Relaxed structures from a DFT study of P at the (11-23)[1-100] symmetric tilt grain boundary in hcp Ru

They can include metastable forms and reference structures, such as a clean host or a free molecule. Learned potentials proposed many of the starting structures, and made any amorphous part.

A periodic cell (1 P and 155 Ru atoms), relaxed in r2SCAN with the first 21 atoms held:
156
Lattice="7.0255 -5.8839 0 7.0255 5.8839 0 0 0 26.038" pbc="T T T"
Ru 4.684 -3.165 0
Ru 9.367 -3.165 0
Ru 7.025 2.719 0
Ru 1.209 0.243 0.578
Ru 5.892 0.243 0.578
Ru 10.576 0.243 0.578
Ru 6.915 -2.147 1.208
Ru 4.573 3.737 1.208
Ru 9.257 3.737 1.208
Ru 6.079 -4.632 1.687
Ru 3.737 1.252 1.687
Ru 8.42 1.252 1.687
Ru 7.972 -4.632 24.351
Ru 5.631 1.252 24.351
Ru 10.314 1.252 24.351
Ru 7.135 -2.147 24.83
Ru 4.794 3.737 24.83
Ru 9.478 3.737 24.83
Ru 3.475 0.243 25.46
Ru 8.159 0.243 25.46
Ru 12.842 0.243 25.46
Ru 4.514 -1.29 2.036
Ru 9.197 -1.289 2.038
Ru 6.856 4.595 2.035
Ru 8.396 -3.755 2.562
Ru 6.054 2.129 2.563
Ru 10.737 2.13 2.562
Ru 2.158 -0.329 3.085
Ru 6.844 -0.327 3.082
Ru 11.525 -0.328 3.085
Ru 6.051 -2.781 3.597
Ru 3.71 3.103 3.6
Ru 8.394 3.106 3.599
Ru 6.846 -5.271 4.086
Ru 4.506 0.615 4.085
Ru 9.192 0.613 4.084
Ru 3.711 -1.865 4.546
Ru 8.395 -1.869 4.545
Ru 6.053 4.013 4.547
Ru 11.515 1.549 5.04
Ru 2.146 1.55 5.039
Ru 6.832 1.553 5.037
Ru 1.37 -0.918 5.534
Ru 6.052 -0.917 5.533
Ru 10.738 -0.923 5.542
Ru 6.834 -3.394 6.025
Ru 4.493 2.492 6.033
Ru 9.173 2.484 6.033
Ru 3.698 0.016 6.516
Ru 8.383 0.006 6.516
Ru 13.068 0.009 6.518
Ru 4.489 -2.464 7.006
Ru 9.179 -2.466 7.002
Ru 6.826 3.41 7.01
Ru 1.361 0.942 7.499
Ru 6.042 0.934 7.497
Ru 10.728 0.94 7.5
Ru 2.132 -1.521 7.997
Ru 6.814 -1.529 7.981
Ru 11.492 -1.529 7.999
Ru 6.038 -4.004 8.481
Ru 3.701 1.877 8.507
Ru 8.375 1.887 8.488
Ru 9.166 -0.597 8.948
Ru 4.488 -0.596 8.955
Ru 6.832 5.29 8.952
Ru 3.69 -3.084 9.419
Ru 8.362 -3.073 9.446
Ru 6.01 2.799 9.441
Ru 2.151 0.329 9.947
Ru 6.783 0.349 9.944
Ru 11.522 0.338 9.954
Ru 6.018 -2.121 10.487
Ru 10.673 -2.114 10.521
Ru 8.381 3.768 10.462
Ru 6.753 -4.613 10.962
Ru 9.191 1.315 10.982
Ru 4.416 1.305 11.069
Ru 3.701 -1.241 11.345
Ru 8.337 -1.17 11.315
Ru 6.046 4.634 11.35
P 9.129 -3.73 11.665
Ru 4.507 -3.722 11.829
Ru 6.912 2.158 11.808
Ru 1.239 -0.168 12.443
Ru 5.899 -0.241 12.418
Ru 10.572 -0.248 12.419
Ru 7.159 -2.792 13.016
Ru 9.301 3.166 12.984
Ru 4.825 3.17 13.14
Ru 8.149 -0.267 13.645
Ru 12.862 -0.26 13.611
Ru 3.509 -0.34 13.654
Ru 2.523 2.089 13.996
Ru 4.851 -3.745 14.21
Ru 7.162 2.135 14.245
Ru 5.711 -1.285 14.685
Ru 10.35 -1.26 14.686
Ru 7.998 4.635 14.71
Ru 4.904 1.245 15.047
Ru 9.577 1.268 15.044
Ru 7.224 -4.619 15.064
Ru 8.064 -2.181 15.535
Ru 3.34 -2.151 15.57
Ru 5.68 3.737 15.604
Ru 2.543 0.318 16.074
Ru 7.235 0.306 16.104
Ru 11.913 0.324 16.099
Ru 5.678 -3.11 16.618
Ru 3.325 2.771 16.566
Ru 8.025 2.774 16.611
Ru 4.884 -0.63 17.084
Ru 9.564 -0.628 17.08
Ru 7.221 5.265 17.099
Ru 8.014 -4.024 17.551
Ru 5.664 1.85 17.551
Ru 10.354 1.857 17.559
Ru 7.233 -1.56 18.044
Ru 11.903 -1.566 18.047
Ru 2.547 -1.55 18.041
Ru 3.32 0.913 18.529
Ru 8.004 0.911 18.541
Ru 12.686 0.908 18.544
Ru 4.878 -2.489 19.034
Ru 9.563 -2.494 19.022
Ru 7.217 3.392 19.033
Ru 0.982 -0.01 19.526
Ru 5.667 -0.013 19.523
Ru 10.346 -0.007 19.526
Ru 7.215 -3.416 20.012
Ru 4.872 2.466 20.011
Ru 9.555 2.47 20.013
Ru 3.313 -0.935 20.501
Ru 7.997 -0.938 20.501
Ru 12.68 -0.937 20.504
Ru 2.537 1.535 20.995
Ru 7.219 1.534 20.999
Ru 11.902 1.535 21
Ru 5.656 -1.883 21.491
Ru 10.339 -1.881 21.489
Ru 7.996 4.001 21.491
Ru 7.203 -5.282 21.957
Ru 4.861 0.602 21.956
Ru 9.544 0.602 21.956
Ru 8 -2.791 22.439
Ru 5.657 3.094 22.44
Ru 10.342 3.096 22.441
Ru 2.524 -0.337 22.952
Ru 7.209 -0.337 22.954
Ru 11.891 -0.337 22.953
Ru 5.656 -3.76 23.475
Ru 3.314 2.122 23.476
Ru 7.997 2.123 23.477
Ru 4.854 -1.294 24.004
Ru 9.537 -1.295 24.003
Ru 7.195 4.59 24.004

A periodic cell (1 P and 155 Ru atoms), relaxed in r2SCAN with the first 21 atoms held:
156
Lattice="7.0255 -5.8839 0 7.0255 5.8839 0 0 0 26.038" pbc="T T T"
Ru 4.684 -3.165 0
Ru 9.367 -3.165 0
Ru 7.025 2.719 0
Ru 1.209 0.243 0.578
Ru 5.892 0.243 0.578
Ru 10.576 0.243 0.578
Ru 6.915 -2.147 1.208
Ru 4.573 3.737 1.208
Ru 9.257 3.737 1.208
Ru 6.079 -4.632 1.687
Ru 3.737 1.252 1.687
Ru 8.42 1.252 1.687
Ru 7.972 -4.632 24.351
Ru 5.631 1.252 24.351
Ru 10.314 1.252 24.351
Ru 7.135 -2.147 24.83
Ru 4.794 3.737 24.83
Ru 9.478 3.737 24.83
Ru 3.475 0.243 25.46
Ru 8.159 0.243 25.46
Ru 12.842 0.243 25.46
Ru 4.522 -1.3 2.042
Ru 9.207 -1.3 2.041
Ru 6.863 4.585 2.039
Ru 8.402 -3.767 2.561
Ru 6.06 2.117 2.563
Ru 10.744 2.116 2.561
Ru 2.175 -0.346 3.085
Ru 6.859 -0.346 3.085
Ru 11.542 -0.346 3.085
Ru 6.07 -2.803 3.601
Ru 3.729 3.082 3.6
Ru 8.411 3.082 3.598
Ru 6.868 -5.294 4.079
Ru 4.529 0.586 4.082
Ru 9.211 0.588 4.081
Ru 3.735 -1.898 4.549
Ru 8.42 -1.899 4.549
Ru 6.076 3.983 4.55
Ru 2.178 1.514 5.038
Ru 6.86 1.515 5.04
Ru 11.543 1.519 5.039
Ru 1.399 -0.951 5.533
Ru 6.085 -0.954 5.537
Ru 10.769 -0.954 5.534
Ru 6.87 -3.434 6.023
Ru 4.527 2.443 6.029
Ru 9.214 2.45 6.023
Ru 3.74 -0.033 6.52
Ru 8.423 -0.033 6.517
Ru 13.107 -0.038 6.521
Ru 4.53 -2.514 7.01
Ru 9.214 -2.518 7.006
Ru 6.873 3.366 7.011
Ru 1.407 0.884 7.49
Ru 6.086 0.887 7.5
Ru 10.77 0.884 7.494
Ru 2.181 -1.593 7.997
Ru 6.866 -1.585 7.996
Ru 11.553 -1.594 7.994
Ru 6.089 -4.055 8.481
Ru 3.754 1.827 8.485
Ru 8.438 1.825 8.477
Ru 6.886 5.228 8.948
Ru 4.54 -0.657 8.96
Ru 9.226 -0.659 8.951
Ru 8.431 -3.155 9.434
Ru 10.768 2.745 9.447
Ru 6.09 2.726 9.453
Ru 2.203 0.275 9.923
Ru 6.888 0.28 9.941
Ru 11.554 0.278 9.912
Ru 6.085 -2.192 10.494
Ru 10.762 -2.199 10.475
Ru 8.427 3.701 10.483
Ru 6.865 -4.654 10.985
Ru 9.213 1.223 11.01
Ru 4.597 1.202 11.074
Ru 8.501 -1.351 11.338
Ru 6.057 4.602 11.332
Ru 3.737 -1.298 11.381
Ru 4.585 -3.817 11.816
Ru 9.294 -3.825 11.821
Ru 6.967 2.102 11.834
P 5.909 -0.486 12.216
Ru 1.233 -0.326 12.343
Ru 10.618 -0.318 12.402
Ru 7.056 -2.791 13.047
Ru 4.696 3.128 13.035
Ru 9.374 3.111 13.041
Ru 7.924 -0.166 13.487
Ru 12.868 -0.193 13.582
Ru 3.341 -0.226 13.704
Ru 4.759 -3.686 14.218
Ru 9.439 -3.675 14.238
Ru 7.089 2.273 14.254
Ru 5.616 -1.16 14.563
Ru 10.262 -1.196 14.667
Ru 8.003 4.718 14.69
Ru 9.471 1.314 15.023
Ru 7.166 -4.53 15.076
Ru 4.806 1.359 15.084
Ru 7.945 -2.067 15.545
Ru 3.276 -2.104 15.569
Ru 5.588 3.818 15.572
Ru 2.489 0.385 16.128
Ru 7.16 0.389 16.06
Ru 11.847 0.38 16.076
Ru 5.623 -3.032 16.593
Ru 10.3 -3.032 16.618
Ru 7.975 2.843 16.611
Ru 4.835 -0.564 17.061
Ru 9.5 -0.565 17.08
Ru 7.16 5.321 17.089
Ru 10.296 1.911 17.55
Ru 7.955 -3.958 17.562
Ru 5.617 1.922 17.552
Ru 7.18 -1.497 18.042
Ru 2.506 -1.504 18.051
Ru 11.863 -1.496 18.052
Ru 3.282 0.96 18.543
Ru 7.954 0.966 18.533
Ru 12.639 0.97 18.531
Ru 4.836 -2.444 19.025
Ru 9.519 -2.442 19.037
Ru 7.178 3.443 19.032
Ru 0.944 0.037 19.521
Ru 5.625 0.036 19.517
Ru 10.307 0.038 19.52
Ru 7.18 -3.372 20.012
Ru 4.839 2.512 20.016
Ru 9.522 2.507 20.011
Ru 3.281 -0.901 20.502
Ru 7.963 -0.898 20.503
Ru 12.649 -0.898 20.505
Ru 2.51 1.569 21.002
Ru 7.193 1.568 20.998
Ru 11.878 1.568 20.998
Ru 5.63 -1.85 21.49
Ru 10.315 -1.849 21.495
Ru 7.973 4.033 21.492
Ru 7.183 -5.254 21.953
Ru 4.841 0.629 21.953
Ru 9.524 0.628 21.953
Ru 7.981 -2.769 22.438
Ru 5.64 3.116 22.438
Ru 10.324 3.115 22.438
Ru 2.513 -0.319 22.955
Ru 7.196 -0.318 22.956
Ru 11.88 -0.317 22.956
Ru 5.646 -3.746 23.475
Ru 3.304 2.138 23.478
Ru 7.987 2.138 23.477
Ru 4.847 -1.285 24.004
Ru 9.531 -1.285 24.004
Ru 7.19 4.599 24.004

A periodic cell (1 P and 156 Ru atoms), relaxed in r2SCAN with the first 21 atoms held:
157
Lattice="7.0255 -5.8839 0 7.0255 5.8839 0 0 0 26.038" pbc="T T T"
Ru 4.684 -3.165 0
Ru 9.367 -3.165 0
Ru 7.025 2.719 0
Ru 1.209 0.243 0.578
Ru 5.892 0.243 0.578
Ru 10.576 0.243 0.578
Ru 6.915 -2.147 1.208
Ru 4.573 3.737 1.208
Ru 9.257 3.737 1.208
Ru 6.079 -4.632 1.687
Ru 3.737 1.252 1.687
Ru 8.42 1.252 1.687
Ru 7.972 -4.632 24.351
Ru 5.631 1.252 24.351
Ru 10.314 1.252 24.351
Ru 7.135 -2.147 24.83
Ru 4.794 3.737 24.83
Ru 9.478 3.737 24.83
Ru 3.475 0.243 25.46
Ru 8.159 0.243 25.46
Ru 12.842 0.243 25.46
Ru 4.512 -1.284 2.018
Ru 9.195 -1.282 2.02
Ru 6.852 4.602 2.019
Ru 8.4 -3.746 2.55
Ru 6.059 2.14 2.548
Ru 10.742 2.138 2.55
Ru 2.16 -0.318 3.069
Ru 6.844 -0.317 3.068
Ru 11.527 -0.318 3.07
Ru 6.054 -2.771 3.582
Ru 10.738 -2.769 3.584
Ru 8.397 3.116 3.578
Ru 6.853 -5.254 4.066
Ru 4.511 0.633 4.067
Ru 9.196 0.628 4.066
Ru 8.401 -1.853 4.521
Ru 3.721 -1.846 4.517
Ru 6.06 4.034 4.521
Ru 2.151 1.572 5.014
Ru 6.838 1.572 5.009
Ru 11.518 1.571 5.016
Ru 1.379 -0.897 5.506
Ru 6.063 -0.89 5.507
Ru 10.745 -0.899 5.513
Ru 6.844 -3.371 6.003
Ru 4.498 2.513 6.001
Ru 9.194 2.508 5.987
Ru 3.706 0.03 6.488
Ru 8.397 0.036 6.482
Ru 13.076 0.036 6.491
Ru 4.506 -2.442 6.964
Ru 9.176 -2.443 6.973
Ru 6.832 3.45 6.969
Ru 1.371 0.962 7.459
Ru 6.056 0.97 7.451
Ru 10.749 0.969 7.483
Ru 2.143 -1.5 7.949
Ru 6.832 -1.498 7.943
Ru 11.518 -1.484 7.955
Ru 8.391 1.924 8.393
Ru 6.044 -3.968 8.459
Ru 3.71 1.935 8.454
Ru 9.19 -0.569 8.918
Ru 4.499 -0.55 8.916
Ru 6.83 5.32 8.918
Ru 3.717 -3.025 9.366
Ru 8.373 -3.042 9.395
Ru 6.036 2.845 9.4
Ru 2.139 0.373 9.884
Ru 6.838 0.425 9.886
Ru 11.509 0.391 9.98
Ru 10.755 -2.119 10.415
Ru 6.08 -2.035 10.403
Ru 8.367 3.81 10.427
Ru 9.183 1.4 10.811
Ru 6.839 -4.558 10.942
Ru 4.517 1.295 10.911
Ru 3.666 -1.166 11.328
Ru 8.342 -1.143 11.291
Ru 6.083 4.653 11.326
Ru 9.146 -3.782 11.785
Ru 4.608 -3.522 11.776
Ru 6.935 2.178 11.781
Ru 1.206 -0.244 12.423
Ru 5.905 -0.224 12.422
P 9.983 -1.829 12.67
Ru 10.347 0.449 12.797
Ru 6.895 -2.763 12.944
Ru 9.347 3.044 12.955
Ru 4.872 2.915 13.125
Ru 12.731 -0.372 13.617
Ru 3.457 -0.372 13.695
Ru 8.029 -0.385 13.801
Ru 4.84 -3.802 14.242
Ru 2.509 2.047 14.266
Ru 7.181 2.072 14.262
Ru 5.66 -1.285 14.741
Ru 8.023 4.575 14.695
Ru 10.384 -1.304 14.802
Ru 7.188 -4.7 15.028
Ru 4.861 1.207 15.129
Ru 9.534 1.188 15.158
Ru 3.306 -2.203 15.604
Ru 7.976 -2.223 15.619
Ru 5.682 3.69 15.607
Ru 2.529 0.26 16.141
Ru 7.2 0.261 16.172
Ru 11.927 0.291 16.159
Ru 5.673 -3.148 16.638
Ru 3.309 2.725 16.665
Ru 7.996 2.741 16.652
Ru 4.853 -0.671 17.133
Ru 9.54 -0.663 17.146
Ru 7.209 5.233 17.112
Ru 7.995 -4.066 17.588
Ru 5.649 1.822 17.603
Ru 10.341 1.809 17.601
Ru 2.53 -1.603 18.084
Ru 7.215 -1.595 18.086
Ru 11.899 -1.59 18.083
Ru 3.305 0.875 18.582
Ru 7.99 0.889 18.587
Ru 12.678 0.881 18.579
Ru 4.868 -2.521 19.069
Ru 9.545 -2.53 19.071
Ru 7.204 3.361 19.061
Ru 0.97 -0.041 19.55
Ru 5.654 -0.04 19.555
Ru 10.338 -0.04 19.56
Ru 7.204 -3.442 20.042
Ru 4.859 2.443 20.042
Ru 9.546 2.445 20.045
Ru 3.304 -0.964 20.528
Ru 7.988 -0.958 20.532
Ru 12.671 -0.958 20.529
Ru 2.527 1.513 21.025
Ru 7.211 1.516 21.025
Ru 11.896 1.517 21.025
Ru 5.649 -1.902 21.514
Ru 10.332 -1.899 21.516
Ru 7.99 3.986 21.514
Ru 7.196 -5.301 21.973
Ru 4.853 0.584 21.976
Ru 9.538 0.585 21.977
Ru 7.996 -2.802 22.457
Ru 5.653 3.082 22.456
Ru 10.337 3.082 22.457
Ru 2.521 -0.346 22.969
Ru 7.204 -0.346 22.969
Ru 11.888 -0.347 22.968
Ru 5.654 -3.77 23.49
Ru 3.312 2.113 23.489
Ru 7.996 2.115 23.49
Ru 4.853 -1.3 24.016
Ru 9.537 -1.3 24.017
Ru 7.195 4.584 24.017

A periodic cell (1 P and 156 Ru atoms), relaxed in r2SCAN with the first 21 atoms held:
157
Lattice="7.0255 -5.8839 0 7.0255 5.8839 0 0 0 26.038" pbc="T T T"
Ru 4.684 -3.165 0
Ru 9.367 -3.165 0
Ru 7.025 2.719 0
Ru 1.209 0.243 0.578
Ru 5.892 0.243 0.578
Ru 10.576 0.243 0.578
Ru 6.915 -2.147 1.208
Ru 4.573 3.737 1.208
Ru 9.257 3.737 1.208
Ru 6.079 -4.632 1.687
Ru 3.737 1.252 1.687
Ru 8.42 1.252 1.687
Ru 7.972 -4.632 24.351
Ru 5.631 1.252 24.351
Ru 10.314 1.252 24.351
Ru 7.135 -2.147 24.83
Ru 4.794 3.737 24.83
Ru 9.478 3.737 24.83
Ru 3.475 0.243 25.46
Ru 8.159 0.243 25.46
Ru 12.842 0.243 25.46
Ru 4.516 -1.29 2.02
Ru 9.198 -1.286 2.019
Ru 6.857 4.596 2.019
Ru 8.403 -3.752 2.546
Ru 6.062 2.131 2.546
Ru 10.745 2.13 2.548
Ru 2.167 -0.326 3.067
Ru 6.85 -0.327 3.07
Ru 11.535 -0.325 3.068
Ru 6.062 -2.781 3.581
Ru 3.722 3.106 3.579
Ru 8.406 3.104 3.582
Ru 6.866 -5.269 4.062
Ru 4.523 0.615 4.062
Ru 9.206 0.613 4.067
Ru 3.731 -1.864 4.519
Ru 8.412 -1.865 4.519
Ru 6.074 4.022 4.517
Ru 2.167 1.557 5.007
Ru 6.85 1.551 5.011
Ru 11.533 1.55 5.016
Ru 1.396 -0.915 5.507
Ru 6.076 -0.917 5.512
Ru 10.762 -0.917 5.509
Ru 6.861 -3.392 5.995
Ru 4.522 2.49 5.984
Ru 9.209 2.487 5.995
Ru 3.731 0.006 6.479
Ru 8.411 0.013 6.492
Ru 13.094 0.013 6.481
Ru 4.52 -2.481 6.973
Ru 9.192 -2.453 6.963
Ru 6.867 3.419 6.961
Ru 1.395 0.948 7.458
Ru 6.081 0.943 7.458
Ru 10.765 0.936 7.467
Ru 2.172 -1.52 7.957
Ru 6.849 -1.529 7.955
Ru 11.545 -1.527 7.954
Ru 3.713 1.904 8.392
Ru 8.425 1.889 8.428
Ru 6.075 -4.005 8.452
Ru 4.516 -0.594 8.902
Ru 9.215 -0.594 8.925
Ru 6.872 5.303 8.898
Ru 3.735 -3.068 9.411
Ru 8.406 -3.074 9.386
Ru 6.107 2.826 9.361
Ru 2.175 0.348 9.896
Ru 6.891 0.346 9.906
Ru 11.533 0.348 9.932
Ru 6.071 -2.131 10.434
Ru 10.75 -2.096 10.414
Ru 8.408 3.777 10.439
Ru 4.59 1.284 10.723
Ru 9.201 1.316 10.91
Ru 6.88 -4.6 10.953
Ru 3.714 -1.245 11.305
Ru 8.41 -1.221 11.34
Ru 6.092 4.653 11.298
Ru 4.597 -3.722 11.803
Ru 9.231 -3.683 11.766
Ru 6.933 2.175 11.802
Ru 5.963 -0.333 12.349
Ru 1.261 -0.3 12.353
Ru 10.543 -0.132 12.53
P 4.23 1.229 12.883
Ru 7.02 -2.804 13.018
Ru 9.378 3.029 13.044
Ru 4.726 3.4 13.086
Ru 12.931 -0.098 13.521
Ru 8.114 -0.333 13.675
Ru 3.318 -0.552 13.825
Ru 9.424 -3.793 14.246
Ru 7.134 2.12 14.229
Ru 4.772 -3.755 14.256
Ru 5.65 -1.293 14.74
Ru 7.969 4.609 14.69
Ru 10.274 -1.257 14.765
Ru 9.506 1.231 15.087
Ru 7.186 -4.59 15.157
Ru 4.838 1.234 15.158
Ru 7.989 -2.151 15.611
Ru 5.635 3.729 15.63
Ru 3.286 -2.222 15.703
Ru 7.18 0.309 16.136
Ru 11.879 0.301 16.109
Ru 2.479 0.284 16.167
Ru 10.308 -3.131 16.644
Ru 7.974 2.763 16.637
Ru 5.63 -3.113 16.657
Ru 4.844 -0.627 17.127
Ru 9.517 -0.635 17.145
Ru 7.179 5.256 17.11
Ru 7.97 -4.028 17.619
Ru 10.311 1.829 17.607
Ru 5.632 1.869 17.602
Ru 2.504 -1.571 18.11
Ru 7.193 -1.554 18.09
Ru 11.868 -1.566 18.089
Ru 3.284 0.903 18.584
Ru 7.965 0.91 18.575
Ru 12.652 0.898 18.571
Ru 4.84 -2.509 19.075
Ru 9.529 -2.499 19.07
Ru 7.184 3.388 19.064
Ru 0.949 -0.017 19.553
Ru 5.634 -0.022 19.554
Ru 10.32 -0.02 19.563
Ru 7.183 -3.42 20.045
Ru 4.845 2.461 20.044
Ru 9.526 2.459 20.049
Ru 3.29 -0.941 20.533
Ru 7.971 -0.94 20.532
Ru 12.655 -0.941 20.53
Ru 2.514 1.529 21.028
Ru 7.197 1.534 21.026
Ru 11.882 1.53 21.025
Ru 5.636 -1.884 21.52
Ru 10.318 -1.884 21.519
Ru 7.977 3.999 21.516
Ru 7.184 -5.288 21.975
Ru 4.843 0.598 21.975
Ru 9.526 0.596 21.979
Ru 7.986 -2.793 22.458
Ru 5.643 3.09 22.456
Ru 10.329 3.088 22.459
Ru 2.515 -0.34 22.969
Ru 7.198 -0.338 22.97
Ru 11.883 -0.339 22.97
Ru 5.648 -3.762 23.49
Ru 3.307 2.122 23.492
Ru 7.991 2.121 23.492
Ru 4.851 -1.296 24.02
Ru 9.535 -1.296 24.02
Ru 7.193 4.589 24.019

A periodic cell (1 P and 156 Ru atoms), relaxed in r2SCAN with the first 21 atoms held:
157
Lattice="7.0255 -5.8839 0 7.0255 5.8839 0 0 0 26.038" pbc="T T T"
Ru 4.684 -3.165 0
Ru 9.367 -3.165 0
Ru 7.025 2.719 0
Ru 1.209 0.243 0.578
Ru 5.892 0.243 0.578
Ru 10.576 0.243 0.578
Ru 6.915 -2.147 1.208
Ru 4.573 3.737 1.208
Ru 9.257 3.737 1.208
Ru 6.079 -4.632 1.687
Ru 3.737 1.252 1.687
Ru 8.42 1.252 1.687
Ru 7.972 -4.632 24.351
Ru 5.631 1.252 24.351
Ru 10.314 1.252 24.351
Ru 7.135 -2.147 24.83
Ru 4.794 3.737 24.83
Ru 9.478 3.737 24.83
Ru 3.475 0.243 25.46
Ru 8.159 0.243 25.46
Ru 12.842 0.243 25.46
Ru 4.514 -1.292 2.023
Ru 9.195 -1.29 2.021
Ru 6.854 4.592 2.023
Ru 8.398 -3.759 2.549
Ru 6.056 2.126 2.548
Ru 10.74 2.126 2.547
Ru 2.162 -0.334 3.07
Ru 6.846 -0.331 3.068
Ru 11.529 -0.332 3.069
Ru 6.056 -2.786 3.582
Ru 3.713 3.099 3.581
Ru 8.396 3.099 3.581
Ru 6.853 -5.277 4.065
Ru 4.511 0.606 4.066
Ru 9.196 0.608 4.062
Ru 3.718 -1.874 4.522
Ru 8.402 -1.875 4.522
Ru 6.059 4.009 4.525
Ru 2.154 1.542 5.01
Ru 6.836 1.546 5.013
Ru 11.521 1.544 5.012
Ru 1.378 -0.932 5.508
Ru 6.061 -0.926 5.509
Ru 10.746 -0.928 5.508
Ru 6.843 -3.403 5.997
Ru 4.502 2.477 5.997
Ru 9.185 2.475 5.995
Ru 3.708 -0.004 6.484
Ru 8.391 -0.001 6.477
Ru 13.075 -0.001 6.487
Ru 4.501 -2.483 6.973
Ru 9.178 -2.483 6.968
Ru 6.84 3.401 6.976
Ru 1.368 0.92 7.448
Ru 6.053 0.928 7.458
Ru 10.744 0.932 7.452
Ru 2.144 -1.552 7.953
Ru 6.828 -1.537 7.951
Ru 11.512 -1.543 7.957
Ru 6.056 -4.011 8.448
Ru 3.706 1.867 8.44
Ru 8.396 1.866 8.451
Ru 4.5 -0.609 8.913
Ru 9.193 -0.612 8.879
Ru 6.844 5.269 8.919
Ru 3.699 -3.095 9.395
Ru 8.386 -3.1 9.384
Ru 6.036 2.799 9.406
Ru 2.133 0.291 9.865
Ru 11.529 0.331 9.886
Ru 6.802 0.367 9.886
Ru 6.039 -2.114 10.434
Ru 10.736 -2.133 10.397
Ru 8.384 3.738 10.437
Ru 4.51 1.279 10.931
Ru 9.196 1.3 10.948
Ru 6.84 -4.608 10.95
Ru 8.342 -1.205 11.194
Ru 3.685 -1.241 11.313
Ru 6.028 4.649 11.327
Ru 9.212 -3.868 11.743
Ru 4.565 -3.689 11.782
Ru 6.895 2.134 11.797
Ru 10.727 -0.246 12.305
Ru 1.206 -0.313 12.396
Ru 5.878 -0.266 12.381
Ru 6.96 -2.763 12.986
P 9.365 -1.987 13.019
Ru 4.741 3.118 13.05
Ru 9.363 3.107 13.018
Ru 3.472 -0.319 13.646
Ru 8.003 -0.252 13.737
Ru 12.851 -0.273 13.663
Ru 4.808 -3.756 14.24
Ru 2.495 2.013 14.298
Ru 7.14 2.19 14.255
Ru 5.675 -1.238 14.712
Ru 8.017 4.639 14.727
Ru 10.387 -1.207 14.845
Ru 7.194 -4.608 15.105
Ru 4.864 1.271 15.088
Ru 9.533 1.297 15.091
Ru 3.32 -2.147 15.604
Ru 7.994 -2.134 15.644
Ru 5.666 3.768 15.605
Ru 2.545 0.29 16.174
Ru 7.2 0.33 16.153
Ru 11.927 0.364 16.154
Ru 5.668 -3.086 16.631
Ru 8.005 2.787 16.644
Ru 10.344 -3.101 16.655
Ru 4.861 -0.616 17.12
Ru 7.205 5.274 17.126
Ru 9.538 -0.613 17.161
Ru 7.998 -4.018 17.597
Ru 5.648 1.872 17.592
Ru 10.335 1.864 17.587
Ru 2.537 -1.555 18.087
Ru 7.218 -1.545 18.082
Ru 11.902 -1.539 18.088
Ru 3.312 0.919 18.59
Ru 7.987 0.931 18.586
Ru 12.679 0.927 18.579
Ru 4.866 -2.484 19.063
Ru 9.553 -2.485 19.071
Ru 7.205 3.4 19.065
Ru 0.973 -0.005 19.555
Ru 5.656 -0.001 19.551
Ru 10.342 -0.002 19.562
Ru 7.205 -3.409 20.042
Ru 4.863 2.478 20.042
Ru 9.547 2.474 20.044
Ru 3.304 -0.934 20.531
Ru 7.988 -0.929 20.531
Ru 12.673 -0.928 20.529
Ru 2.53 1.541 21.028
Ru 7.213 1.543 21.026
Ru 11.899 1.545 21.025
Ru 5.65 -1.874 21.514
Ru 10.332 -1.874 21.517
Ru 7.991 4.011 21.517
Ru 7.197 -5.278 21.973
Ru 4.856 0.606 21.973
Ru 9.539 0.608 21.977
Ru 7.996 -2.785 22.457
Ru 5.653 3.099 22.457
Ru 10.338 3.098 22.458
Ru 2.523 -0.334 22.969
Ru 7.206 -0.333 22.969
Ru 11.89 -0.332 22.97
Ru 5.653 -3.758 23.49
Ru 3.311 2.125 23.49
Ru 7.995 2.126 23.491
Ru 4.855 -1.293 24.017
Ru 9.539 -1.292 24.02
Ru 7.196 4.591 24.019
